Relaxed structures from a DFT study of interstitial H in amorphous In-Sn-Zn oxide (In:Sn:Zn = 3:1:2)

They can include metastable forms and reference structures, such as a clean host or a free molecule. Learned potentials proposed many of the starting structures, and made any amorphous part.

A periodic cell (HIn30O85Sn10Zn20, charge +1), relaxed in r2SCAN:
146
Lattice="12.2567 0 0 0 12.2567 0 0 0 12.2567" pbc="T T T"
O 7.665 9.168 0.009
O 7.805 3.418 0.135
Zn 2.65 3.311 0.181
O 9.685 6.121 0.226
In 11.585 10.349 0.243
O 9.406 0.887 0.327
Zn 7.782 7.141 0.265
O 11.113 3.353 0.618
O 5.991 6.399 0.717
O 0.141 0.04 0.805
O 1.168 9.083 1.03
Sn 7.644 1.441 1.128
O 0.101 6.298 1.068
Sn 6.116 4.333 1.248
Sn 9.363 4.328 1.153
In 4.91 9.8 1.232
O 3.897 0.818 1.58
Zn 10.382 7.442 1.586
O 2.944 6.405 1.661
O 10.345 9.611 1.664
In 2.031 12.167 1.739
In 10.877 1.208 1.82
H 2.31 9.735 1.782
In 8.151 9.784 1.937
O 1.978 3.439 1.993
In 0.133 4.354 2.051
O 7.8 5.012 2.173
O 3.05 10.312 2.225
O 6.251 2.515 2.25
Sn 1.28 7.439 2.301
O 8.532 7.639 2.264
O 7.582 12.01 2.259
O 9.159 2.457 2.47
Zn 5.802 6.95 2.628
O 6.081 8.993 2.646
O 10.473 4.901 2.943
O 5.204 5.022 2.922
In 3.196 4.779 3.192
O 11.612 7.823 3.209
In 4.83 1.253 3.376
O 11.799 2.525 3.376
O 10.615 12.002 3.495
O 1.656 0.473 3.659
O 1.095 5.656 3.653
Zn 8.255 6.227 3.697
In 10.858 9.799 3.773
O 2.345 8.163 3.864
Zn 1.578 2.359 4.021
O 8.462 10.099 4.023
O 3.591 2.8 4.129
Sn 9.987 3.193 4.241
In 8.425 0.012 4.256
In 3.012 10.208 4.366
Zn 6.739 3.235 4.525
In 11.281 6.214 4.519
O 6.533 6.933 4.457
O 0.658 10.241 4.474
O 4.523 11.755 4.486
Zn 0.024 12.202 4.561
O 6.579 1.281 4.683
O 8.315 4.296 4.758
In 6.696 9.035 4.76
O 9.43 6.808 5.308
O 4.638 9.05 5.299
O 9.396 1.621 5.355
O 3.525 5.439 5.365
In 2.094 6.904 5.481
O 10.876 4.323 5.706
O 1.53 3.008 5.931
O 10.688 9.668 5.909
In 5.509 6.05 6.015
O 5.617 3.866 6.072
In 5.551 0.196 6.275
In 3.6 3.296 6.255
O 0.168 6.5 6.252
O 2.642 10.619 6.466
O 8.149 11.79 6.456
O 0.359 12.203 6.497
O 7.483 8.765 6.641
In 0.606 9.852 6.572
In 8.991 5.162 6.695
Zn 2.264 0.226 6.77
O 3.828 1.271 6.895
In 0.384 4.424 6.853
In 9.471 8.233 6.947
Zn 9.965 11.069 7.009
O 2.334 8.156 7.112
Sn 4.062 9.306 7.214
Sn 8.67 1.425 7.357
O 7.027 5.673 7.48
O 8.597 3.38 7.62
O 4.838 7.366 7.62
O 5.41 10.765 7.619
O 6.64 1.402 7.663
Zn 6.586 3.577 7.747
Zn 7.37 10.333 7.8
O 10.315 0.44 7.915
O 9.882 6.525 8.139
In 12.168 1.247 8.167
O 1.677 5.615 8.216
O 12.104 8.836 8.179
Zn 12.236 6.923 8.319
O 9.342 9.797 8.473
O 0.118 3.284 8.591
O 3.58 3.418 8.695
O 1.766 0.517 8.84
Zn 3.497 1.484 8.931
In 3.078 7.034 8.905
In 6.437 6.852 9.108
O 3.604 9.304 9.298
Zn 1.911 4.064 9.38
O 8.66 1.596 9.639
O 6.783 8.826 9.576
Zn 11.184 9.604 9.636
O 6.365 3.288 9.661
In 6.657 1.057 9.816
O 7.313 11.269 9.755
O 4.675 0.253 9.876
O 11.782 6.147 10.049
In 5.328 10.328 10.019
O 4.645 6.076 10.055
Zn 4.753 4.102 10.207
Zn 8.159 3.47 10.313
Sn 9.801 6.319 10.29
O 11.724 1.301 10.399
O 9.83 4.286 10.371
Sn 8.465 9.695 10.483
O 7.807 6.293 10.571
Zn 9.862 0.537 10.691
In 11.626 3.409 10.713
O 9.988 8.308 10.669
O 0.505 10.336 10.739
O 2.203 7.206 10.849
In 1.222 0.225 10.87
O 10.105 10.882 10.97
O 1.293 4.188 11.224
O 2.817 1.735 11.331
In 2.284 9.303 11.287
Zn 0.734 6.148 11.512
Sn 4.361 0.507 11.908
O 6.223 1.359 11.919
O 4.126 8.626 12.048
O 5.443 11.061 12.022
O 2.681 11.4 11.968
In 4.033 6.532 12.091
O 4.451 4.219 12.218

A periodic cell (HIn30O85Sn10Zn20, charge +1), relaxed in HSE06:
146
Lattice="12.2567 0 0 0 12.2567 0 0 0 12.2567" pbc="T T T"
O 7.694 9.174 0.006
O 7.805 3.42 0.141
Zn 2.642 3.318 0.18
O 9.667 6.102 0.216
Zn 7.787 7.138 0.239
O 9.416 0.911 0.343
In 11.573 10.363 0.253
O 11.096 3.385 0.616
O 6.001 6.385 0.698
O 0.134 0.034 0.821
Sn 7.647 1.446 1.127
O 0.086 6.313 1.071
O 1.162 9.079 1.054
Sn 9.349 4.327 1.167
In 4.897 9.8 1.235
Sn 6.111 4.33 1.257
O 3.922 0.751 1.584
O 2.91 6.397 1.643
Zn 10.383 7.421 1.593
O 10.354 9.619 1.68
In 2.036 12.152 1.73
In 10.87 1.202 1.845
H 2.314 9.727 1.812
In 8.162 9.766 1.937
O 1.957 3.462 1.997
In 0.115 4.373 2.041
O 6.23 2.498 2.201
O 7.789 5.007 2.176
O 3.047 10.305 2.242
Sn 1.271 7.437 2.307
O 8.535 7.634 2.263
O 7.614 12.027 2.258
O 9.157 2.479 2.466
Zn 5.829 6.951 2.61
O 6.081 9.001 2.633
O 10.466 4.916 2.948
O 5.175 5.049 2.884
In 3.186 4.799 3.177
O 11.615 7.824 3.225
In 4.828 1.266 3.365
O 11.77 2.539 3.362
O 10.616 11.997 3.513
O 1.62 0.506 3.612
O 1.088 5.663 3.64
Zn 8.26 6.222 3.705
In 10.877 9.801 3.775
O 2.333 8.159 3.871
Zn 1.58 2.385 3.982
O 8.439 10.1 4.013
O 3.602 2.814 4.106
Sn 9.985 3.206 4.235
In 8.427 0.001 4.251
In 3.024 10.198 4.377
In 11.288 6.214 4.526
O 6.528 6.931 4.46
O 0.666 10.248 4.485
O 4.473 11.794 4.503
Zn 0.041 12.204 4.57
O 6.554 1.263 4.681
Zn 6.788 3.186 4.655
O 8.323 4.302 4.768
In 6.701 9.023 4.751
O 9.35 1.641 5.324
O 3.536 5.45 5.349
O 9.444 6.799 5.318
O 4.654 9.075 5.301
In 2.103 6.901 5.481
O 10.878 4.318 5.705
O 1.543 3.058 5.894
O 10.688 9.665 5.901
In 5.514 6.046 6.016
O 5.6 3.869 6.107
In 3.595 3.293 6.219
O 0.188 6.479 6.242
In 5.519 0.203 6.277
O 8.166 11.798 6.445
O 2.644 10.593 6.473
O 0.372 12.2 6.516
O 7.495 8.78 6.623
In 0.602 9.87 6.568
In 9.001 5.164 6.704
Zn 2.279 0.194 6.814
O 3.816 1.29 6.906
In 0.384 4.42 6.852
In 9.466 8.237 6.937
Zn 9.964 11.071 7.012
O 2.362 8.134 7.112
Sn 4.071 9.291 7.213
Sn 8.665 1.422 7.339
O 7.031 5.678 7.476
O 8.585 3.369 7.585
O 4.851 7.361 7.611
O 5.405 10.766 7.602
O 6.647 1.384 7.655
Zn 6.593 3.584 7.774
Zn 7.373 10.343 7.785
O 10.324 0.474 7.869
O 9.872 6.537 8.127
In 12.17 1.241 8.186
O 1.678 5.628 8.221
O 12.13 8.86 8.172
Zn 0.008 6.944 8.313
O 9.348 9.798 8.466
O 0.12 3.273 8.578
O 3.575 3.425 8.737
O 1.762 0.522 8.862
Zn 3.496 1.499 8.945
In 3.093 7.035 8.909
In 6.442 6.86 9.101
O 3.634 9.292 9.289
Zn 1.894 4.074 9.376
O 8.662 1.581 9.631
O 6.786 8.826 9.578
Zn 11.185 9.579 9.645
O 6.375 3.273 9.676
O 7.311 11.261 9.744
In 6.665 1.05 9.809
O 4.681 0.265 9.882
O 11.775 6.193 10.046
In 5.334 10.336 9.991
O 4.656 6.091 10.058
Zn 4.769 4.112 10.213
Zn 8.178 3.453 10.333
O 9.85 4.288 10.322
Sn 9.802 6.316 10.272
O 11.735 1.297 10.406
O 7.819 6.293 10.539
Sn 8.463 9.693 10.473
O 9.965 8.302 10.649
Zn 9.861 0.534 10.71
In 11.617 3.397 10.721
O 2.209 7.208 10.842
O 0.5 10.321 10.768
In 1.226 0.213 10.882
O 10.095 10.873 10.979
O 1.267 4.182 11.224
In 2.269 9.286 11.328
O 2.812 1.706 11.381
Zn 0.729 6.152 11.508
Sn 4.371 0.49 11.909
O 6.246 1.304 11.913
O 5.407 11.025 11.997
O 2.672 11.387 11.971
In 4.038 6.526 12.099
O 4.084 8.605 12.103
O 4.452 4.223 12.224

A periodic cell (HIn30O85Sn10Zn20, charge -1), relaxed in r2SCAN:
146
Lattice="12.2567 0 0 0 12.2567 0 0 0 12.2567" pbc="T T T"
O 7.638 9.187 0.011
Zn 2.608 3.304 0.219
O 7.754 3.455 0.153
O 9.648 6.121 0.25
In 11.563 10.351 0.25
O 9.34 0.948 0.327
Zn 7.758 7.159 0.321
O 11.066 3.409 0.623
O 5.954 6.43 0.792
O 0.991 9.103 0.944
O 0.156 12.252 0.941
O 0.064 6.398 1.041
Sn 7.58 1.472 1.12
Sn 9.305 4.336 1.192
In 4.915 9.766 1.246
Sn 6.033 4.365 1.31
O 3.775 0.81 1.629
Zn 10.395 7.464 1.567
O 2.912 6.52 1.679
O 10.265 9.652 1.652
In 10.864 1.271 1.763
In 8.112 9.826 1.929
In 2.029 11.854 1.877
O 1.921 3.482 2.013
In 0.091 4.457 1.986
O 6.165 2.524 2.21
O 7.731 5.02 2.221
Sn 1.257 7.58 2.308
O 8.542 7.662 2.271
O 3.219 10.229 2.299
O 7.525 12.059 2.281
O 9.135 2.506 2.494
Zn 5.799 6.954 2.725
O 6.096 8.995 2.704
O 10.419 4.952 2.962
O 5.063 5.058 2.983
O 11.565 7.851 3.196
In 3.051 4.784 3.277
In 4.805 1.278 3.367
O 11.805 2.572 3.351
O 10.524 12.096 3.439
O 1.015 5.731 3.525
Zn 8.364 6.236 3.704
In 10.761 9.803 3.748
O 1.71 0.416 3.819
Zn 1.489 2.337 3.983
O 2.299 8.136 3.979
O 8.485 10.17 4.008
O 3.499 2.749 4.179
In 8.438 0.103 4.254
Sn 10.013 3.242 4.254
In 3.353 10.004 4.301
O 0.513 10.208 4.294
In 11.361 6.254 4.546
O 6.687 6.937 4.478
O 4.568 11.812 4.544
Zn 12.178 12.136 4.474
O 6.576 1.373 4.689
Zn 6.761 3.291 4.743
O 8.341 4.353 4.816
In 6.889 9.011 4.81
H 4.1 6.504 5.131
O 9.387 1.694 5.373
O 9.526 6.861 5.366
O 4.865 9.05 5.413
O 2.447 4.792 5.579
In 2.231 6.859 5.607
O 10.968 4.338 5.7
Zn 2.354 0.224 5.856
O 10.646 9.794 5.895
O 1.305 2.418 6.138
O 5.491 3.998 6.12
In 5.598 6.203 6.093
In 5.637 0.212 6.296
In 3.537 3.152 6.339
O 0.229 6.515 6.284
O 2.688 10.559 6.26
In 0.622 9.838 6.426
O 0.399 12.014 6.375
O 8.183 11.868 6.504
In 0.607 4.374 6.719
In 9.062 5.224 6.733
O 7.642 8.776 6.704
O 3.791 1.13 6.832
In 9.663 8.311 7.042
Zn 10.063 11.207 7.056
O 2.391 8.192 7.18
Sn 4.089 9.389 7.269
Sn 8.721 1.494 7.417
O 7.054 5.712 7.529
O 8.573 3.449 7.623
O 5.473 10.812 7.644
O 6.644 1.491 7.662
O 4.897 7.461 7.74
In 0.189 1.335 7.783
Zn 6.564 3.647 7.769
Zn 7.416 10.341 7.843
O 10.476 0.632 7.863
O 11.974 8.774 8.023
O 9.858 6.557 8.207
O 1.739 5.665 8.306
Zn 0.028 6.867 8.32
O 9.418 9.935 8.53
O 0.17 3.336 8.558
O 3.554 3.277 8.692
Zn 3.403 1.268 8.818
O 1.667 0.472 8.927
In 3.109 7.106 8.978
In 6.447 6.878 9.18
O 3.618 9.386 9.314
Zn 1.927 4.047 9.388
O 8.63 1.596 9.621
O 6.84 8.863 9.588
Zn 11.25 9.613 9.602
O 6.343 3.324 9.682
In 6.601 1.078 9.812
O 7.301 11.304 9.812
O 4.646 0.227 9.912
O 4.64 6.054 10.097
O 11.772 6.149 10.07
In 5.345 10.311 10.134
Zn 4.685 4.06 10.222
Zn 8.132 3.487 10.348
Sn 9.794 6.343 10.331
O 9.8 4.31 10.351
Sn 8.502 9.754 10.515
O 11.682 1.393 10.624
In 11.628 3.462 10.644
O 7.796 6.322 10.637
Zn 9.889 0.601 10.697
O 10.011 8.345 10.673
O 0.474 10.351 10.711
In 1.153 0.287 10.919
O 2.204 7.272 10.895
O 10.085 10.947 11.04
O 1.294 4.231 11.244
O 2.799 1.762 11.361
In 2.253 9.353 11.396
Zn 0.741 6.189 11.517
O 6.162 1.398 11.912
O 4.21 8.667 11.941
Sn 4.294 0.519 11.957
O 2.637 11.408 11.991
In 4.01 6.565 12.126
O 5.446 11.114 12.103
O 4.407 4.25 12.25

A periodic cell (HIn30O85Sn10Zn20, charge -1), relaxed in HSE06:
146
Lattice="12.2567 0 0 0 12.2567 0 0 0 12.2567" pbc="T T T"
O 7.665 9.193 0.012
Zn 2.6 3.311 0.206
O 7.75 3.449 0.164
O 9.621 6.103 0.238
Zn 7.758 7.154 0.293
In 11.558 10.364 0.278
O 9.335 0.95 0.359
O 11.038 3.422 0.629
O 5.957 6.416 0.775
O 0.035 6.39 1.037
O 0.974 9.081 0.975
O 0.144 12.238 0.982
Sn 7.578 1.472 1.141
Sn 9.287 4.334 1.202
In 4.91 9.774 1.249
Sn 6.023 4.363 1.316
O 3.812 0.785 1.62
O 2.856 6.476 1.647
Zn 10.39 7.439 1.573
O 10.275 9.652 1.678
In 10.851 1.263 1.786
In 8.128 9.801 1.934
In 2.045 11.879 1.866
O 1.896 3.487 2.001
In 0.066 4.452 1.977
O 6.149 2.52 2.197
O 7.714 5.012 2.22
Sn 1.233 7.544 2.306
O 8.542 7.65 2.27
O 3.236 10.265 2.316
O 7.541 12.066 2.298
O 9.124 2.517 2.497
Zn 5.829 6.949 2.708
O 6.107 9.003 2.684
O 5.026 5.077 2.946
O 10.4 4.957 2.964
O 11.565 7.838 3.21
O 11.772 2.577 3.346
In 3.027 4.789 3.251
In 4.775 1.305 3.369
O 0.988 5.708 3.513
O 10.521 12.085 3.461
Zn 8.366 6.222 3.709
O 1.677 0.446 3.771
In 10.776 9.791 3.762
Zn 1.459 2.357 3.998
O 2.304 8.093 3.957
O 8.481 10.156 4.007
O 3.481 2.77 4.173
In 8.446 0.081 4.261
Sn 10.001 3.252 4.25
In 3.317 9.964 4.298
O 0.521 10.192 4.318
O 6.684 6.933 4.479
Zn 12.193 12.126 4.469
In 11.358 6.247 4.552
O 4.381 11.907 4.612
O 6.536 1.324 4.689
Zn 6.796 3.232 4.812
O 8.337 4.346 4.825
In 6.897 8.991 4.801
H 4.119 6.507 5.138
O 9.337 1.714 5.347
O 9.53 6.851 5.374
O 4.88 9.097 5.385
O 2.45 4.813 5.573
In 2.234 6.863 5.616
O 10.963 4.341 5.693
Zn 2.468 0.176 5.752
O 10.654 9.784 5.905
O 1.287 2.477 6.124
O 5.49 3.975 6.136
In 5.606 6.172 6.087
In 5.589 0.244 6.317
In 3.52 3.173 6.328
O 0.234 6.514 6.276
O 2.689 10.506 6.266
O 0.472 12.035 6.349
In 0.622 9.878 6.443
O 8.226 11.875 6.508
In 0.598 4.4 6.726
In 9.066 5.223 6.737
O 7.645 8.798 6.692
O 3.769 1.174 6.86
In 9.643 8.314 7.033
Zn 10.075 11.206 7.075
O 2.439 8.159 7.188
Sn 4.117 9.367 7.252
Sn 8.743 1.49 7.411
O 7.057 5.704 7.523
O 8.582 3.438 7.601
O 5.476 10.819 7.61
In 0.236 1.351 7.727
O 6.673 1.473 7.66
O 4.93 7.456 7.719
O 10.519 0.666 7.805
Zn 6.583 3.639 7.784
Zn 7.433 10.371 7.823
O 12.033 8.82 8.038
O 9.838 6.574 8.194
O 1.747 5.689 8.307
Zn 0.069 6.911 8.319
O 9.431 9.93 8.53
O 0.17 3.333 8.552
O 3.551 3.308 8.712
Zn 3.39 1.302 8.842
O 1.65 0.508 8.948
In 3.136 7.117 8.984
In 6.46 6.893 9.161
O 3.673 9.372 9.289
Zn 1.906 4.067 9.378
O 8.652 1.582 9.613
O 6.845 8.869 9.597
Zn 11.253 9.592 9.627
O 6.362 3.307 9.693
In 6.625 1.08 9.815
O 7.31 11.303 9.794
O 4.665 0.253 9.907
O 4.657 6.077 10.098
O 11.766 6.211 10.059
In 5.357 10.34 10.083
Zn 4.71 4.079 10.214
O 9.826 4.314 10.32
Sn 9.797 6.343 10.312
Zn 8.156 3.48 10.367
Sn 8.501 9.751 10.51
In 11.623 3.432 10.646
O 7.807 6.319 10.599
Zn 9.889 0.593 10.734
O 11.685 1.382 10.7
O 9.986 8.338 10.66
O 0.471 10.34 10.755
In 1.153 0.276 10.921
O 2.207 7.277 10.885
O 10.076 10.93 11.059
O 1.265 4.225 11.237
O 2.805 1.741 11.384
Zn 0.735 6.19 11.507
In 2.231 9.334 11.463
Sn 4.305 0.507 11.948
O 6.188 1.345 11.92
O 4.151 8.641 12.016
O 2.625 11.408 11.997
In 4.009 6.556 12.133
O 5.407 11.077 12.062
O 4.414 4.25 12.246

A periodic cell (HIn30O85Sn10Zn20, charge -1), relaxed in r2SCAN:
146
Lattice="12.2567 0 0 0 12.2567 0 0 0 12.2567" pbc="T T T"
O 4.114 8.681 0.011
O 7.702 9.162 0.003
O 7.784 3.434 0.118
O 9.672 6.121 0.223
Zn 7.79 7.151 0.244
O 9.402 1.004 0.265
Zn 2.659 3.2 0.259
In 11.543 10.305 0.262
O 11.102 3.383 0.63
O 6.02 6.376 0.68
O 0.105 0.002 0.874
O 0.918 8.988 0.937
Sn 7.639 1.448 1.129
O 0.067 6.31 1.104
Sn 6.095 4.327 1.24
Sn 9.341 4.327 1.152
In 4.848 10.042 1.426
O 3.583 1.14 1.477
Zn 10.385 7.439 1.606
O 2.884 6.416 1.676
O 10.294 9.611 1.705
In 10.836 1.21 1.808
In 8.127 9.774 1.949
In 1.983 12.028 1.856
O 1.932 3.487 2.043
In 0.096 4.4 2.069
O 7.779 4.994 2.179
O 7.831 12.02 2.225
O 6.251 2.516 2.287
Sn 1.26 7.514 2.307
O 8.531 7.614 2.28
O 3.009 10.33 2.355
H 5.379 11.704 2.353
O 9.134 2.482 2.461
Zn 5.85 6.982 2.593
O 6.112 8.96 2.659
O 5.186 5.083 2.886
O 10.426 4.926 2.966
In 3.191 4.815 3.202
O 11.596 7.832 3.248
In 4.77 1.1 3.251
O 11.746 2.535 3.366
O 10.566 12.023 3.497
O 1.055 5.653 3.699
Zn 8.261 6.188 3.702
O 1.604 0.556 3.759
In 10.837 9.808 3.791
Zn 1.594 2.464 3.921
O 2.301 8.091 3.94
O 3.656 2.792 4.094
O 8.458 10.092 4.051
Sn 9.957 3.199 4.245
In 8.418 0.001 4.286
In 3.004 10.071 4.363
Zn 12.171 0.015 4.543
Zn 6.688 3.153 4.459
In 11.287 6.21 4.543
O 6.55 6.895 4.473
O 0.602 10.278 4.458
O 6.528 1.164 4.649
O 4.121 11.971 4.742
O 8.267 4.26 4.77
In 6.747 8.979 4.773
O 9.432 6.806 5.329
O 4.698 9.099 5.316
O 9.366 1.632 5.367
O 3.539 5.438 5.368
In 2.062 6.848 5.558
O 10.854 4.313 5.724
O 1.536 3.11 5.844
Zn 2.442 0.266 5.893
O 10.674 9.709 5.931
In 5.519 6.025 6.022
O 5.636 3.84 6.053
In 3.606 3.302 6.226
In 5.492 0.266 6.332
O 0.135 6.476 6.314
O 0.488 0.032 6.401
O 2.617 10.577 6.453
O 8.18 11.805 6.513
In 0.594 9.985 6.587
In 8.976 5.162 6.699
O 7.523 8.758 6.668
O 3.732 1.31 6.917
In 0.364 4.406 6.894
In 9.519 8.241 6.98
Zn 9.966 11.088 7.064
O 2.361 8.118 7.159
Sn 4.058 9.319 7.231
Sn 8.697 1.433 7.395
O 7.021 5.652 7.497
O 4.866 7.362 7.612
O 5.412 10.791 7.614
O 6.645 1.432 7.67
O 8.608 3.391 7.655
Zn 6.577 3.568 7.753
Zn 7.359 10.34 7.804
O 10.402 0.484 7.889
In 0.061 1.188 8.131
O 12.078 8.863 8.137
O 9.867 6.52 8.155
O 1.702 5.621 8.256
Zn 0.061 6.962 8.348
O 9.358 9.813 8.501
O 0.181 3.24 8.605
O 3.589 3.396 8.717
Zn 3.36 1.402 8.884
O 1.728 0.352 8.957
In 3.109 7.061 8.957
In 6.442 6.867 9.109
O 3.662 9.268 9.305
Zn 1.949 4.064 9.433
O 8.643 1.579 9.614
O 6.791 8.844 9.577
O 6.372 3.31 9.681
Zn 11.226 9.598 9.664
In 6.622 1.08 9.84
O 7.315 11.291 9.76
O 4.66 0.284 9.873
In 5.321 10.355 10.036
O 4.668 6.09 10.093
O 11.813 6.203 10.069
Zn 4.728 4.091 10.23
Zn 8.183 3.488 10.285
Sn 9.825 6.329 10.289
O 11.706 1.313 10.434
O 9.866 4.291 10.351
O 7.83 6.298 10.549
Sn 8.471 9.711 10.482
Zn 9.874 0.548 10.67
In 11.651 3.393 10.731
O 10.002 8.321 10.673
O 0.5 10.316 10.771
In 1.171 0.208 10.945
O 2.238 7.226 10.909
O 10.092 10.899 10.993
O 2.782 1.764 11.224
O 1.293 4.196 11.271
In 2.266 9.309 11.508
Zn 0.755 6.158 11.557
Sn 4.285 0.53 11.916
O 6.179 1.373 11.959
O 5.378 11.082 11.991
O 2.647 11.411 12.037
In 4.046 6.593 12.141
O 4.424 4.208 12.243

A periodic cell (HIn30O85Sn10Zn20, charge -1), relaxed in HSE06:
146
Lattice="12.2567 0 0 0 12.2567 0 0 0 12.2567" pbc="T T T"
O 7.725 9.17 0.002
O 7.783 3.436 0.13
O 4.078 8.671 0.067
Zn 2.656 3.213 0.248
O 9.653 6.108 0.217
Zn 7.791 7.151 0.212
O 9.404 1.016 0.287
In 11.53 10.322 0.286
O 11.082 3.408 0.629
O 6.025 6.366 0.664
O 0.093 12.254 0.905
O 0.894 8.982 0.981
Sn 7.638 1.452 1.136
O 0.054 6.31 1.101
Sn 6.094 4.326 1.245
Sn 9.329 4.33 1.165
In 4.844 10.049 1.435
O 3.599 1.111 1.482
Zn 10.375 7.423 1.616
O 2.857 6.408 1.664
O 10.294 9.62 1.724
In 10.819 1.2 1.837
In 1.984 12.037 1.857
O 1.917 3.502 2.038
In 8.132 9.765 1.952
In 0.081 4.405 2.059
O 7.77 4.994 2.181
O 7.843 12.036 2.231
O 6.252 2.514 2.273
Sn 1.24 7.491 2.32
O 8.524 7.613 2.285
H 5.404 11.706 2.343
O 3.019 10.357 2.371
O 9.132 2.497 2.465
Zn 5.892 6.982 2.576
O 6.118 8.97 2.648
O 5.171 5.097 2.857
O 10.423 4.929 2.971
In 4.778 1.088 3.248
In 3.189 4.825 3.179
O 11.585 7.823 3.262
O 11.725 2.54 3.356
O 10.56 12.019 3.516
O 1.592 0.566 3.745
O 1.045 5.659 3.678
Zn 8.27 6.182 3.715
In 10.836 9.802 3.801
Zn 1.597 2.471 3.897
O 2.275 8.094 3.941
O 8.439 10.097 4.047
O 3.665 2.796 4.064
Sn 9.956 3.205 4.245
In 8.416 12.255 4.286
In 3.007 10.061 4.363
Zn 12.179 0.01 4.549
Zn 6.704 3.135 4.482
O 6.548 6.895 4.474
O 0.583 10.28 4.47
In 11.294 6.202 4.552
O 6.518 1.155 4.652
O 4.117 11.979 4.746
O 8.275 4.258 4.775
In 6.741 8.975 4.76
O 3.549 5.446 5.341
O 9.444 6.79 5.34
O 4.701 9.105 5.305
O 9.345 1.643 5.352
In 2.079 6.85 5.555
O 10.86 4.307 5.722
O 1.553 3.15 5.818
Zn 2.452 0.251 5.904
O 10.665 9.694 5.936
In 5.526 6.02 6.019
O 5.629 3.843 6.059
In 3.612 3.297 6.171
In 5.48 0.278 6.334
O 0.162 6.453 6.303
O 0.497 0.031 6.417
O 2.616 10.549 6.437
O 8.193 11.815 6.509
O 7.522 8.774 6.646
In 0.587 10.007 6.583
In 8.981 5.156 6.705
O 3.731 1.331 6.913
In 0.371 4.401 6.89
In 9.494 8.24 6.971
Zn 9.958 11.082 7.075
O 2.394 8.095 7.157
Sn 4.071 9.307 7.216
Sn 8.698 1.429 7.386
O 7.025 5.651 7.492
O 8.61 3.379 7.634
O 4.884 7.352 7.596
O 5.41 10.795 7.584
O 6.655 1.421 7.668
Zn 6.586 3.563 7.758
Zn 7.357 10.347 7.795
O 10.408 0.501 7.861
In 0.055 1.184 8.145
O 9.849 6.53 8.143
O 12.123 8.899 8.145
O 1.709 5.638 8.266
Zn 0.096 6.989 8.335
O 9.354 9.805 8.499
O 0.178 3.232 8.588
O 3.587 3.396 8.765
Zn 3.362 1.414 8.892
O 1.72 0.37 8.971
In 3.127 7.074 8.964
In 6.446 6.873 9.097
O 3.708 9.258 9.268
Zn 1.933 4.071 9.424
O 8.645 1.565 9.611
O 6.794 8.844 9.578
O 6.387 3.3 9.687
Zn 11.232 9.572 9.683
In 6.629 1.078 9.841
O 7.309 11.284 9.758
O 4.669 0.294 9.88
In 5.324 10.365 10.012
O 4.676 6.11 10.098
O 11.806 6.254 10.059
Zn 4.749 4.103 10.233
Zn 8.201 3.475 10.298
O 9.885 4.296 10.322
Sn 9.828 6.33 10.27
O 11.713 1.309 10.447
O 7.841 6.301 10.518
Sn 8.468 9.709 10.475
Zn 9.873 0.544 10.694
In 11.643 3.378 10.742
O 9.98 8.315 10.659
O 0.492 10.306 10.815
In 1.176 0.196 10.948
O 2.247 7.243 10.912
O 10.082 10.888 11.004
O 2.774 1.738 11.258
O 1.266 4.193 11.264
Zn 0.75 6.165 11.543
In 2.239 9.297 11.588
Sn 4.285 0.516 11.919
O 6.193 1.329 11.964
O 5.334 11.054 11.973
O 2.629 11.405 12.049
In 4.049 6.599 12.15
O 4.435 4.208 12.248
